Relaxed structures from a DFT study of Cl substituting for Co at the Σ9 (221)[1-10] symmetric tilt grain boundary in fluorite CoSi2

They can include metastable forms and reference structures, such as a clean host or a free molecule. Learned potentials proposed many of the starting structures, and made any amorphous part.

A slab (ClCo83Si168), relaxed in r2SCAN with the first 42 atoms held:
252
Lattice="11.276 0 0 0 11.276 0 0 0 37.57" pbc="T T F"
Si 0.838 6.887 16.794
Si 4.597 6.887 16.794
Si 8.356 6.887 16.794
Si 2.748 1.218 16.913
Si 6.507 1.218 16.913
Si 10.266 1.218 16.913
Co 0.875 2.453 17.428
Co 4.633 2.453 17.428
Co 8.392 2.453 17.428
Si 2.754 3.601 17.701
Si 6.513 3.601 17.701
Si 10.271 3.601 17.701
Si 0.875 9.292 17.97
Si 4.634 9.292 17.97
Si 8.392 9.292 17.97
Co 2.731 10.625 18.199
Co 6.49 10.625 18.199
Co 10.249 10.625 18.199
Si 0.838 0.519 18.541
Si 4.596 0.519 18.541
Si 8.355 0.519 18.541
Si 1.045 6.157 19.025
Si 4.804 6.157 19.025
Si 8.562 6.157 19.025
Co 2.91 4.987 19.367
Co 6.669 4.987 19.367
Co 10.427 4.987 19.367
Si 1.008 3.654 19.596
Si 4.766 3.654 19.596
Si 8.525 3.654 19.596
Si 2.888 9.239 19.865
Si 6.646 9.239 19.865
Si 10.405 9.239 19.865
Co 1.008 8.091 20.138
Co 4.767 8.091 20.138
Co 8.525 8.091 20.138
Si 2.893 6.856 20.653
Si 6.652 6.856 20.653
Si 10.41 6.856 20.653
Si 1.044 1.249 20.772
Si 4.803 1.249 20.772
Si 8.562 1.249 20.772
Si 2.747 5.024 6.491
Si 6.506 5.024 6.491
Si 10.265 5.024 6.491
Co 0.867 6.327 6.803
Co 4.626 6.327 6.803
Co 8.385 6.328 6.803
Si 2.747 7.514 7.316
Si 6.506 7.515 7.316
Si 10.264 7.515 7.316
Si 0.867 1.931 7.374
Si 4.626 1.931 7.374
Si 8.384 1.931 7.374
Co 2.746 3.149 7.701
Co 6.505 3.149 7.702
Co 10.263 3.149 7.702
Si 0.867 4.425 8.098
Si 4.625 4.425 8.098
Si 8.384 4.425 8.098
Si 2.746 10.045 8.156
Si 6.504 10.045 8.156
Si 10.263 10.045 8.156
Co 0.866 11.248 8.527
Co 4.625 11.248 8.527
Co 8.383 11.248 8.527
Si 10.263 1.25 8.993
Si 2.745 1.25 8.993
Si 6.504 1.25 8.993
Si 0.868 6.908 9.006
Si 4.627 6.908 9.006
Si 8.386 6.908 9.006
Co 2.748 8.147 9.487
Co 6.506 8.147 9.487
Co 10.265 8.147 9.487
Si 2.745 3.777 9.894
Si 6.504 3.777 9.894
Si 10.263 3.777 9.894
Si 0.867 9.398 9.897
Si 4.625 9.398 9.897
Si 8.384 9.398 9.898
Co 0.865 5.031 10.329
Co 4.624 5.031 10.329
Co 8.383 5.031 10.329
Si 0.863 0.62 10.74
Si 4.622 0.62 10.741
Si 8.381 0.62 10.741
Si 2.743 6.264 10.802
Si 6.502 6.264 10.802
Si 10.261 6.264 10.802
Co 2.742 1.88 11.198
Co 6.5 1.88 11.198
Co 10.259 1.88 11.198
Si 0.861 3.137 11.652
Si 4.62 3.137 11.652
Si 8.378 3.137 11.652
Si 2.74 8.77 11.697
Si 6.499 8.77 11.697
Si 10.258 8.77 11.697
Co 0.862 10.028 12.105
Co 4.62 10.028 12.105
Co 8.379 10.028 12.105
Si 2.741 0.001 12.517
Si 6.499 0.001 12.517
Si 10.258 0.001 12.517
Si 0.86 5.641 12.553
Si 4.619 5.641 12.553
Si 8.377 5.641 12.553
Co 2.738 6.886 13.025
Co 6.497 6.886 13.025
Co 10.256 6.886 13.025
Si 2.738 2.519 13.41
Si 6.496 2.519 13.41
Si 10.255 2.519 13.41
Si 0.857 8.155 13.439
Si 4.616 8.155 13.439
Si 8.374 8.155 13.439
Co 0.856 3.772 13.886
Co 4.615 3.772 13.886
Co 8.374 3.772 13.886
Si 0.859 10.638 14.316
Si 4.617 10.638 14.316
Si 8.376 10.638 14.316
Si 2.734 5.017 14.365
Si 6.493 5.017 14.365
Si 10.251 5.017 14.365
Co 2.738 0.627 14.716
Co 6.497 0.627 14.717
Co 10.255 0.627 14.717
Si 0.858 1.861 15.167
Si 4.616 1.861 15.167
Si 8.375 1.861 15.167
Si 2.727 7.503 15.214
Si 6.485 7.503 15.214
Si 10.244 7.503 15.214
Co 0.852 8.763 15.686
Co 4.61 8.763 15.686
Co 8.369 8.763 15.686
Si 2.732 10.016 16.049
Si 6.491 10.016 16.049
Si 10.25 10.016 16.049
Si 0.854 4.34 16.06
Si 4.613 4.34 16.06
Si 8.372 4.34 16.06
Co 2.722 5.63 16.667
Co 6.481 5.63 16.667
Co 10.239 5.629 16.667
Co 2.922 11.274 20.875
Co 6.679 11.268 20.898
Co 10.44 11.267 20.9
Si 2.909 4.384 21.523
Si 6.67 4.375 21.516
Si 10.425 4.376 21.517
Si 1.034 9.978 21.508
Si 4.788 9.978 21.507
Si 8.549 9.978 21.506
Co 1.031 3.126 21.879
Co 4.793 3.126 21.878
Co 8.55 3.121 21.884
Si 2.918 1.864 22.348
Si 6.676 1.861 22.358
Si 10.437 1.861 22.359
Si 1.027 7.5 22.399
Si 4.785 7.5 22.399
Si 8.544 7.498 22.397
Co 6.665 6.263 22.845
Co 10.425 6.264 22.846
Co 2.907 6.273 22.866
Si 8.547 4.998 23.248
Si 6.669 10.649 23.202
Si 10.434 10.65 23.203
Si 2.914 10.652 23.183
Si 1.03 4.999 23.254
Si 4.787 4.998 23.253
Co 1.04 9.406 23.682
Co 4.788 9.405 23.68
Co 8.552 9.408 23.678
Si 1.041 2.518 24.124
Si 4.791 2.517 24.123
Si 8.554 2.506 24.13
Si 2.914 8.147 24.193
Si 6.672 8.153 24.156
Si 10.432 8.154 24.158
Co 2.916 1.239 24.528
Co 6.666 1.238 24.55
Co 10.443 1.239 24.552
Si 6.674 5.637 25.044
Si 10.435 5.638 25.045
Si 1.04 11.266 25.035
Si 4.793 11.265 25.033
Si 8.555 11.274 25.016
Si 2.916 5.663 25.073
Co 1.042 4.394 25.465
Co 4.792 4.392 25.463
Co 8.556 4.386 25.46
Si 2.917 3.127 25.851
Si 6.674 3.133 25.859
Si 10.438 3.133 25.861
Si 1.029 8.768 25.897
Si 4.805 8.767 25.895
Si 8.555 8.773 25.907
Co 2.918 7.534 26.45
Co 6.679 7.513 26.371
Co 10.433 7.514 26.372
Si 2.92 0.618 26.732
Si 6.664 0.611 26.775
Si 10.451 0.613 26.776
Si 1.035 6.251 26.831
Si 4.802 6.25 26.829
Si 8.557 6.254 26.814
Co 8.559 10.661 27.24
Co 1.058 10.628 27.27
Co 4.782 10.626 27.269
Si 1.056 3.776 27.678
Si 4.786 3.775 27.676
Si 8.558 3.77 27.67
Si 2.92 9.431 27.657
Si 6.694 9.404 27.676
Si 10.425 9.405 27.677
Co 2.922 2.482 28.038
Co 6.674 2.523 28.062
Co 10.445 2.525 28.065
Si 1.042 1.277 28.522
Si 4.803 1.275 28.52
Si 8.561 1.285 28.532
Si 6.691 6.883 28.57
Si 10.428 6.884 28.572
Si 2.922 6.926 28.652
Co 8.56 5.625 29.026
Co 1.076 5.625 29.061
Co 4.768 5.624 29.059
Si 2.922 4.333 29.425
Si 6.674 4.415 29.399
Si 10.448 4.417 29.4
Si 1.064 10.043 29.477
Si 4.783 10.045 29.475
Si 8.56 10.064 29.47
Co 6.655 8.809 29.894
Co 10.465 8.809 29.894
Si 0.936 7.509 30.198
Si 4.91 7.505 30.199
Si 8.562 7.583 30.199
Si 6.657 1.906 30.256
Si 10.464 1.906 30.258
Si 2.923 1.957 30.28
Co 1.06 0.683 30.683
Co 4.786 0.682 30.682
Co 8.56 0.734 30.727
Si 2.923 10.662 31.008
Si 6.71 10.748 31.031
Si 10.412 10.748 31.03
Cl 2.924 9.451 32.709
